Relaxed crystal structures

MgFeO4 (P2/c), relaxed in r2SCAN:
{"group": "P2/c", "cell": {"a": 4.337, "b": 5.617, "c": 4.832, "beta": 90.01}, "sites": [["Mg", "2e", 0, 0.16, 0.25], ["Fe", "2f", 0.5, 0.6376, 0.25], ["O", "4g", 0.2337, 0.1431, 0.6221], ["O", "4g", 0.2845, 0.3934, 0.0695]]}

MgFeO4 (Cmcm), relaxed in r2SCAN:
{"group": "Cmcm", "cell": {"a": 5.442, "b": 8.225, "c": 6.385}, "sites": [["Mg", "4a", 0, 0, 0], ["Fe", "4c", 0, 0.3615, 0.25], ["O", "8f", 0, 0.2484, 0.044], ["O", "8g", 0.2552, 0.4742, 0.25]]}

SrRuO4 (P2/c), relaxed in r2SCAN:
{"group": "P2/c", "cell": {"a": 5.259, "b": 5.809, "c": 5.382, "beta": 93.67}, "sites": [["Sr", "2e", 0, 0.2325, 0.25], ["Ru", "2f", 0.5, 0.6782, 0.25], ["O", "4g", 0.2831, 0.1144, 0.6152], ["O", "4g", 0.282, 0.4392, -0.0238]]}

CaFeO4 (P2/c), relaxed in r2SCAN:
{"group": "P2/c", "cell": {"a": 4.893, "b": 5.572, "c": 5.132, "beta": 98.87}, "sites": [["Ca", "2e", 0, 0.2226, 0.25], ["Fe", "2f", 0.5, 0.6343, 0.25], ["O", "4g", 0.2827, 0.1236, 0.6393], ["O", "4g", 0.2858, 0.424, 0.0167]]}

CaRuO4 (P2/c), relaxed in r2SCAN:
{"group": "P2/c", "cell": {"a": 5.063, "b": 5.577, "c": 5.215, "beta": 95.39}, "sites": [["Ca", "2e", 0, 0.2338, 0.25], ["Ru", "2f", 0.5, 0.6831, 0.25], ["O", "4g", 0.2702, 0.101, 0.609], ["O", "4g", 0.275, 0.4358, -0.0157]]}

SrRuO4 (I41/a), relaxed in r2SCAN+U:
{"group": "I4_1/a", "origin": 2, "cell": {"a": 5.376, "c": 12.107}, "sites": [["Sr", "4a", 0, 0.25, 0.125], ["Ru", "4b", 0, 0.25, 0.625], ["O", "16f", 0.1365, 0.0098, 0.7053]]}
